Relaxed structures: I-42d CuInSe2(101) on P63/mmc InGaO3(0001)

2 cells of CuInSe2(101) on 8 of InGaO3(0001), with [010] along [01-10]; the film is strained by +2.4% and −0.6% in the plane and −0.6% along its normal. The learned potential PET-MAD placed the film on the substrate, for up to three pairs of terminations. DFT then relaxed up to 6 Å on each side of the interface, with the rest of the substrate held and the rest of the film rigid, and the same atoms of each slab alone.

The interface (20 Cu, 24 Ga, 44 In, 72 O and 40 Se atoms), relaxed in r2SCAN+rVV10:
200
Lattice="-4.9823 -2.8765 0 6.643 -11.5061 0 0 0 57.6" pbc="T T F"
O 2.925 -11.739 6.589
O 1.264 -8.862 6.589
O -0.396 -5.986 6.589
O -2.057 -3.109 6.589
Ga 2.034 -10.335 7.29
Ga 0.373 -7.459 7.29
Ga -1.288 -4.582 7.29
Ga -2.949 -1.706 7.29
O 1.704 -10.522 9.071
O 0.043 -7.645 9.071
O -1.617 -4.769 9.071
O -3.278 -1.892 9.071
O 4.94 -10.571 9.154
O 3.28 -7.694 9.154
O 1.619 -4.818 9.154
O -0.042 -1.941 9.154
In 4.94 -8.653 10.109
In 3.279 -5.777 10.109
In 1.618 -2.9 10.109
In -0.043 -0.024 10.109
In 3.352 -11.488 10.265
In 1.691 -8.611 10.265
In 0.03 -5.734 10.265
In -1.631 -2.858 10.265
O 1.671 -12.458 11.196
O 0.01 -9.581 11.196
O -1.651 -6.705 11.196
O -3.312 -3.828 11.196
O 4.971 -12.469 11.273
O 3.31 -9.593 11.273
O 1.65 -6.716 11.273
O -0.011 -3.84 11.273
Ga 1.661 -12.465 13.19
O 3.321 -11.506 13.19
Ga 0 -9.588 13.19
Ga 3.321 -9.588 13.19
O 1.661 -8.63 13.19
O 4.982 -8.63 13.19
Ga -1.661 -6.712 13.19
Ga 1.661 -6.712 13.19
O 0 -5.753 13.19
O 3.321 -5.753 13.19
Ga -3.322 -3.835 13.19
Ga 0 -3.835 13.19
O -1.661 -2.877 13.19
O 1.661 -2.877 13.19
Ga -1.661 -0.959 13.19
O 0 0 13.19
O 1.661 -12.465 15.145
O 0 -9.588 15.145
O 3.321 -9.588 15.145
O -1.661 -6.712 15.145
O 1.661 -6.712 15.145
O -3.322 -3.835 15.145
O 0 -3.835 15.145
O -1.661 -0.959 15.145
In 3.321 -11.506 16.197
In 1.661 -8.63 16.197
In 4.982 -8.63 16.197
In 0 -5.753 16.197
In 3.321 -5.753 16.197
In -1.661 -2.877 16.197
In 1.661 -2.877 16.197
In 0 0 16.197
O 1.661 -10.547 17.248
O 4.982 -10.547 17.248
O 0 -7.671 17.248
O 3.321 -7.671 17.248
O -1.661 -4.794 17.248
O 1.661 -4.794 17.248
O -3.322 -1.918 17.248
O 0 -1.918 17.248
O 3.321 -11.506 19.203
Ga 1.661 -10.547 19.203
Ga 4.982 -10.547 19.203
O 1.661 -8.63 19.203
O 4.982 -8.63 19.203
Ga 0 -7.671 19.203
Ga 3.321 -7.671 19.203
O 0 -5.753 19.203
O 3.321 -5.753 19.203
Ga -1.661 -4.794 19.203
Ga 1.661 -4.794 19.203
O -1.661 -2.877 19.203
O 1.661 -2.877 19.203
Ga -3.322 -1.918 19.203
Ga 0 -1.918 19.203
O 0 0 19.203
O 4.964 -10.522 21.112
O 3.289 -7.672 21.112
O 0.051 -1.946 21.119
O 1.586 -10.542 21.211
O 0.073 -7.605 21.226
O -1.655 -4.848 21.187
O 1.673 -4.79 21.159
O -3.354 -1.938 21.151
In -1.637 -8.61 21.96
In -0.048 -0.034 22.108
In 4.922 -8.649 22.191
In -1.616 -2.858 22.215
In 1.65 -2.885 22.227
In 3.342 -11.504 22.264
In 1.666 -8.666 22.314
In 0.036 -5.7 22.343
O 3.321 -9.576 23.224
O -1.651 -0.966 23.155
O 1.613 -12.539 23.251
O 1.852 -6.722 23.345
O -3.282 -3.843 23.256
O 0.034 -3.825 23.27
O -0.28 -9.549 23.382
O -1.61 -6.674 23.45
Ga 3.267 -6.817 24.631
Ga 1.559 -12.785 25.069
Ga -3.402 -3.809 25.079
Ga -1.873 -6.665 25.288
O 0.039 -0.111 25.548
O -3.326 -5.576 25.657
O 1.777 -11.207 25.785
O 2.89 -5.483 25.881
Se 3.257 -8.545 26.18
Se -2.115 -2.184 26.286
In 0.072 -3.352 26.906
Se -0.429 -5.896 27.24
In 0.654 -10.938 27.445
In 2.059 -6.838 27.735
Se 5.248 -10.539 27.999
In -3.937 -2.643 28.236
Se 1.499 -9.244 29.14
Se 0.937 -2.263 29.071
Cu -1.829 -6.09 29.32
Cu 3.543 -10.382 29.681
Se 2.809 -5.533 29.93
Se 3.738 -12.75 30.21
Cu -0.199 -9.461 30.807
Cu -0.814 -2.336 30.752
Se -1.129 -4.697 31.195
Se 4.65 -8.944 31.291
In 1.931 -12.928 32.041
In 1.101 -5.737 32.041
Se 0.718 -8.257 32.675
Se -0.113 -1.065 32.675
In 3.091 -9.183 33.313
In -2.721 -4.869 33.313
Se 2.903 -11.68 34.121
Se 2.072 -4.489 34.121
Cu -0.731 -8.323 34.612
Cu -1.562 -1.132 34.612
Se 4.165 -7.788 35.249
Se -1.648 -3.473 35.249
Cu 1.25 -11.764 35.886
Cu 0.42 -4.572 35.886
Se 5.979 -11.253 36.377
Se 0.167 -6.938 36.377
In 2.422 -8.025 37.188
In -3.391 -3.71 37.188
Se 2.039 -10.545 37.821
Se 1.209 -3.353 37.821
In 4.413 -11.472 38.459
In -1.4 -7.157 38.459
Se 3.393 -6.777 39.267
Se -2.419 -2.462 39.267
Cu 0.59 -10.611 39.758
Cu -0.241 -3.42 39.758
Se 5.486 -10.076 40.395
Se -0.327 -5.761 40.395
Cu 1.741 -6.861 41.032
Cu -4.072 -2.546 41.032
Se 1.488 -9.226 41.523
Se 0.657 -2.035 41.523
In 3.743 -10.313 42.334
In -2.07 -5.999 42.334
Se 3.36 -12.833 42.967
Se 2.53 -5.642 42.967
In -0.079 -9.445 43.605
In -0.909 -2.254 43.605
Se 4.715 -9.065 44.413
Se -1.098 -4.75 44.413
Cu 1.911 -12.899 44.904
Cu 1.081 -5.708 44.904
Se 0.994 -8.05 45.541
Se 0.164 -0.858 45.541
Cu 3.062 -9.149 46.178
Cu -2.751 -4.834 46.178
Se 2.777 -11.493 46.669
Se 1.947 -4.301 46.669
In -0.765 -8.178 47.477
In -1.595 -0.986 47.477
Se 3.918 -7.857 48.028
Se -1.895 -3.543 48.028
In 1.301 -11.614 48.859
In 0.471 -4.422 48.859
Se 6.16 -11.312 49.523
Se 0.347 -6.997 49.523
Cu 2.49 -8.643 49.662
Cu -3.323 -4.328 49.662
Cu 4.062 -10.818 50.268
Cu -1.751 -6.503 50.268
Se 1.976 -10.41 51.034
Se 1.145 -3.219 51.034

The strained slab of I-42d CuInSe2(101) alone (20 Cu, 20 In and 40 Se atoms), relaxed in r2SCAN+rVV10:
80
Lattice="-4.9823 -2.8765 0 6.643 -11.5061 0 0 0 38.4" pbc="T T F"
Se 3.369 -6.753 6.778
Se -2.445 -2.438 6.777
Se 5.156 -10.429 7.943
Se -0.656 -6.114 7.942
In 0.14 -10.773 8.148
In -0.692 -3.58 8.148
In 1.698 -6.884 8.71
In -4.115 -2.568 8.711
Se 1.658 -9.383 9.664
Se 0.828 -2.191 9.664
Cu 3.89 -10.372 9.981
Cu -1.921 -6.057 9.981
Se 3.621 -12.709 10.694
Se 2.791 -5.518 10.693
Cu -0.122 -9.484 11.317
Cu -0.952 -2.293 11.317
Se 4.628 -8.978 11.828
Se -1.185 -4.663 11.828
In 1.892 -12.916 12.63
In 1.061 -5.725 12.63
Se 0.679 -8.245 13.264
Se -0.152 -1.053 13.264
In 3.052 -9.171 13.902
In -2.761 -4.857 13.902
Se 2.863 -11.668 14.71
Se 2.033 -4.477 14.71
Cu -0.771 -8.311 15.201
Cu -1.601 -1.12 15.201
Se 4.125 -7.776 15.838
Se -1.687 -3.461 15.838
Cu 1.211 -11.752 16.475
Cu 0.381 -4.561 16.475
Se 5.94 -11.241 16.966
Se 0.127 -6.926 16.966
In 2.382 -8.013 17.776
In -3.43 -3.698 17.776
Se 2 -10.533 18.41
Se 1.169 -3.342 18.41
In 4.373 -11.46 19.048
In -1.44 -7.145 19.048
Se 3.354 -6.765 19.856
Se -2.459 -2.45 19.856
Cu 0.55 -10.599 20.347
Cu -0.28 -3.408 20.347
Se 5.447 -10.064 20.984
Se -0.366 -5.749 20.984
Cu 1.702 -6.849 21.621
Cu -4.111 -2.534 21.621
Se 1.448 -9.214 22.112
Se 0.618 -2.023 22.112
In 3.704 -10.301 22.922
In -2.109 -5.987 22.922
Se 3.321 -12.821 23.556
Se 2.49 -5.63 23.556
In -0.118 -9.433 24.194
In -0.949 -2.242 24.194
Se 4.675 -9.053 25.002
Se -1.138 -4.738 25.002
Cu 1.872 -12.888 25.493
Cu 1.041 -5.696 25.493
Se 0.955 -8.038 26.13
Se 0.125 -0.846 26.13
Cu 3.023 -9.137 26.767
Cu -2.79 -4.822 26.767
Se 2.738 -11.481 27.258
Se 1.907 -4.289 27.258
In -0.804 -8.166 28.066
In -1.635 -0.975 28.066
Se 3.878 -7.846 28.616
Se -1.934 -3.531 28.616
In 1.262 -11.602 29.448
In 0.431 -4.41 29.448
Se 6.121 -11.3 30.112
Se 0.308 -6.985 30.112
Cu 2.451 -8.631 30.251
Cu -3.362 -4.316 30.251
Cu 4.022 -10.806 30.857
Cu -1.79 -6.491 30.857
Se 1.936 -10.398 31.623
Se 1.106 -3.207 31.623

The interface (20 Cu, 24 Ga, 44 In, 72 O and 40 Se atoms), relaxed in r2SCAN+rVV10:
200
Lattice="-4.9823 -2.8765 0 6.643 -11.5061 0 0 0 60.48" pbc="T T F"
O 2.925 -11.739 7.742
O 1.264 -8.862 7.742
O -0.396 -5.986 7.742
O -2.057 -3.109 7.742
Ga 2.034 -10.335 8.442
Ga 0.373 -7.459 8.442
Ga -1.288 -4.582 8.442
Ga -2.949 -1.706 8.442
O 1.704 -10.522 10.224
O 0.043 -7.645 10.224
O -1.617 -4.769 10.224
O -3.278 -1.892 10.224
O 4.94 -10.571 10.306
O 3.28 -7.694 10.306
O 1.619 -4.818 10.306
O -0.042 -1.941 10.306
In 4.94 -8.653 11.262
In 3.279 -5.777 11.262
In 1.618 -2.9 11.262
In -0.043 -0.024 11.262
In 3.352 -11.488 11.418
In 1.691 -8.611 11.418
In 0.03 -5.734 11.418
In -1.631 -2.858 11.418
O 1.671 -12.458 12.349
O 0.01 -9.581 12.349
O -1.651 -6.705 12.349
O -3.312 -3.828 12.349
O 4.971 -12.469 12.425
O 3.31 -9.593 12.425
O 1.65 -6.716 12.425
O -0.011 -3.84 12.425
Ga 1.661 -12.465 14.343
O 3.321 -11.506 14.343
Ga 0 -9.588 14.343
Ga 3.321 -9.588 14.343
O 1.661 -8.63 14.343
O 4.982 -8.63 14.343
Ga -1.661 -6.712 14.343
Ga 1.661 -6.712 14.343
O 0 -5.753 14.343
O 3.321 -5.753 14.343
Ga -3.322 -3.835 14.343
Ga 0 -3.835 14.343
O -1.661 -2.877 14.343
O 1.661 -2.877 14.343
Ga -1.661 -0.959 14.343
O 0 0 14.343
O 1.661 -12.465 16.298
O 0 -9.588 16.298
O 3.321 -9.588 16.298
O -1.661 -6.712 16.298
O 1.661 -6.712 16.298
O -3.322 -3.835 16.298
O 0 -3.835 16.298
O -1.661 -0.959 16.298
In 3.321 -11.506 17.349
In 1.661 -8.63 17.349
In 4.982 -8.63 17.349
In 0 -5.753 17.349
In 3.321 -5.753 17.349
In -1.661 -2.877 17.349
In 1.661 -2.877 17.349
In 0 0 17.349
O 1.661 -10.547 18.401
O 4.982 -10.547 18.401
O 0 -7.671 18.401
O 3.321 -7.671 18.401
O -1.661 -4.794 18.401
O 1.661 -4.794 18.401
O -3.322 -1.918 18.401
O 0 -1.918 18.401
O 3.321 -11.506 20.356
Ga 1.661 -10.547 20.356
Ga 4.982 -10.547 20.356
O 1.661 -8.63 20.356
O 4.982 -8.63 20.356
Ga 0 -7.671 20.356
Ga 3.321 -7.671 20.356
O 0 -5.753 20.356
O 3.321 -5.753 20.356
Ga -1.661 -4.794 20.356
Ga 1.661 -4.794 20.356
O -1.661 -2.877 20.356
O 1.661 -2.877 20.356
Ga -3.322 -1.918 20.356
Ga 0 -1.918 20.356
O 0 0 20.356
O 3.291 -13.428 22.335
O 1.621 -10.56 22.332
O 4.98 -10.563 22.268
O -0.019 -7.684 22.324
O 3.317 -7.673 22.262
O 1.633 -4.784 22.265
O 0 -1.982 22.311
O -1.574 -4.715 22.418
In -3.283 -5.762 23.225
In 6.592 -11.521 23.273
In 4.914 -8.632 23.285
In 3.293 -5.777 23.27
In 3.33 -11.483 23.426
In 1.672 -8.645 23.442
In -1.697 -2.823 23.433
In 0.062 -5.787 23.509
O 1.572 -12.462 24.422
O 3.344 -9.607 24.366
O -1.694 -6.739 24.424
O 1.713 -6.749 24.352
O -1.612 -0.972 24.397
O -0.091 -9.588 24.515
O -3.411 -3.862 24.451
O 0.519 -3.988 24.726
Ga 2.112 -4.187 25.87
Ga 1.043 -12.599 26.165
Ga -3.999 -4.12 26.203
Ga -0.604 -9.727 26.298
O 2.854 -5.731 26.631
O 2.051 -13.968 26.781
O 4.851 -8.58 26.807
O -2.99 -5.496 26.865
Cu 1.544 -6.649 27.703
Se -0.931 -2.253 27.836
Se 0.609 -8.68 28.159
Cu 6.301 -11.651 28.62
Cu 1.244 -2.54 28.896
Cu 2.125 -10.038 29.316
Se 1.331 -4.92 29.404
Se 2.058 -12.394 29.473
In -1.325 -8.875 29.998
In -2.136 -1.715 30.108
Se -2.681 -4.254 30.703
Se 3.219 -8.551 30.784
In -0.311 -5.199 31.415
In 5.48 -9.57 31.555
Se -0.483 -7.702 32.205
Se 5.346 -12.056 32.3
Cu 1.708 -8.604 32.687
Cu -4.048 -4.319 32.689
Se 1.602 -10.956 33.355
Se 0.772 -3.765 33.355
Cu 3.67 -12.056 33.992
Cu -2.143 -7.741 33.992
Se 2.586 -7.23 34.483
Se -3.226 -2.915 34.483
In -0.141 -11.193 35.293
In -0.971 -4.002 35.293
Se 4.458 -10.837 35.927
Se -1.354 -6.522 35.927
In 1.019 -7.449 36.565
In -4.793 -3.134 36.565
Se 0.831 -9.945 37.373
Se 0 -2.754 37.373
Cu 3.009 -10.903 37.864
Cu -2.803 -6.588 37.864
Se 2.923 -13.244 38.501
Se 2.093 -6.053 38.501
Cu -0.822 -10.029 39.138
Cu -1.652 -2.838 39.138
Se 3.907 -9.518 39.629
Se -1.905 -5.203 39.629
In 1.18 -13.482 40.439
In 0.35 -6.29 40.439
Se -0.033 -8.81 41.073
Se -0.864 -1.619 41.073
In 2.341 -9.737 41.711
In -3.472 -5.422 41.711
Se 2.152 -12.233 42.519
Se 1.321 -5.042 42.519
Cu -1.482 -8.876 43.01
Cu -2.313 -1.685 43.01
Se 3.414 -8.341 43.647
Se -2.399 -4.026 43.647
Cu 0.499 -12.317 44.284
Cu -0.331 -5.126 44.284
Se 5.228 -11.806 44.775
Se -0.584 -7.491 44.775
In 1.671 -8.578 45.586
In -4.142 -4.264 45.586
Se 1.288 -11.098 46.219
Se 0.458 -3.907 46.219
In 3.662 -12.025 46.857
In -2.151 -7.71 46.857
Se 2.631 -7.311 47.658
Se -3.182 -2.996 47.658
Cu -0.182 -11.165 48.166
Cu -1.012 -3.973 48.166
Se 4.708 -10.627 48.792
Se -1.105 -6.313 48.792
Cu 1.048 -7.248 49.506
Cu -4.765 -2.933 49.506
Se 0.796 -9.675 49.821
Se -0.035 -2.483 49.821
In 2.979 -10.889 50.776
In -2.834 -6.574 50.776
In 3.811 -7.42 51.338
In -2.001 -3.105 51.338
Se 2.469 -13.313 51.545
Se 1.639 -6.122 51.545
Se 3.937 -9.512 52.707
Se -1.876 -5.197 52.707

The strained slab of I-42d CuInSe2(101) alone (20 Cu, 20 In and 40 Se atoms), relaxed in r2SCAN+rVV10:
80
Lattice="-4.9823 -2.8765 0 6.643 -11.5061 0 0 0 38.4" pbc="T T F"
Se 0.004 -8.984 6.791
Se -0.825 -1.792 6.792
Cu 6.482 -11.267 7.509
Cu 0.669 -6.954 7.508
Cu 1.783 -9.475 8.16
Cu 0.954 -2.289 8.161
Se 2.118 -12.087 8.279
Se 1.286 -4.897 8.278
In -1.397 -8.938 8.953
In -2.227 -1.747 8.954
Se 3.158 -8.554 9.77
Se -2.655 -4.24 9.769
In 5.52 -9.576 10.342
In -0.294 -5.261 10.342
Se 5.267 -12.052 11.139
Se -0.546 -7.737 11.139
Cu 1.627 -8.659 11.64
Cu 0.798 -1.468 11.639
Se 1.549 -10.997 12.267
Se 0.719 -3.806 12.267
Cu 3.617 -12.097 12.904
Cu 2.787 -4.905 12.904
Se 2.533 -7.271 13.395
Se -3.279 -2.956 13.395
In 4.788 -8.358 14.206
In -1.024 -4.043 14.206
Se 4.406 -10.878 14.839
Se -1.407 -6.563 14.839
In 0.967 -7.49 15.477
In 0.136 -0.298 15.477
Se 0.778 -9.986 16.285
Se -0.053 -2.795 16.285
Cu 2.957 -10.944 16.776
Cu 2.126 -3.753 16.776
Se 2.87 -13.286 17.413
Se 2.04 -6.094 17.413
Cu 4.108 -7.194 18.05
Cu -1.705 -2.879 18.05
Se 3.854 -9.559 18.541
Se -1.958 -5.244 18.541
In 6.11 -10.646 19.352
In 0.297 -6.331 19.352
Se -0.086 -8.851 19.985
Se -0.916 -1.66 19.985
In 2.288 -9.778 20.623
In 1.457 -2.587 20.623
Se 2.099 -12.274 21.431
Se 1.269 -5.083 21.431
Cu 3.447 -6.041 21.922
Cu -2.366 -1.726 21.922
Se 3.361 -8.382 22.559
Se -2.452 -4.068 22.559
Cu 5.429 -9.482 23.196
Cu -0.384 -5.167 23.196
Se 5.176 -11.847 23.687
Se -0.637 -7.533 23.687
In 1.618 -8.62 24.498
In 0.788 -1.428 24.498
Se 1.235 -11.139 25.131
Se 0.405 -3.948 25.131
In 3.609 -12.066 25.769
In 2.778 -4.875 25.769
Se 2.578 -7.352 26.57
Se -3.235 -3.037 26.57
Cu 4.748 -8.329 27.078
Cu -1.065 -4.015 27.078
Se 4.655 -10.668 27.704
Se -1.158 -6.354 27.704
Cu 0.995 -7.289 28.419
Cu -4.817 -2.974 28.419
Se 0.743 -9.716 28.733
Se -0.088 -2.525 28.733
In 2.926 -10.93 29.688
In 2.095 -3.738 29.688
In 3.758 -7.461 30.25
In -2.054 -3.147 30.25
Se 2.416 -13.354 30.457
Se 1.586 -6.163 30.457
Se 3.884 -9.553 31.619
Se -1.928 -5.239 31.619
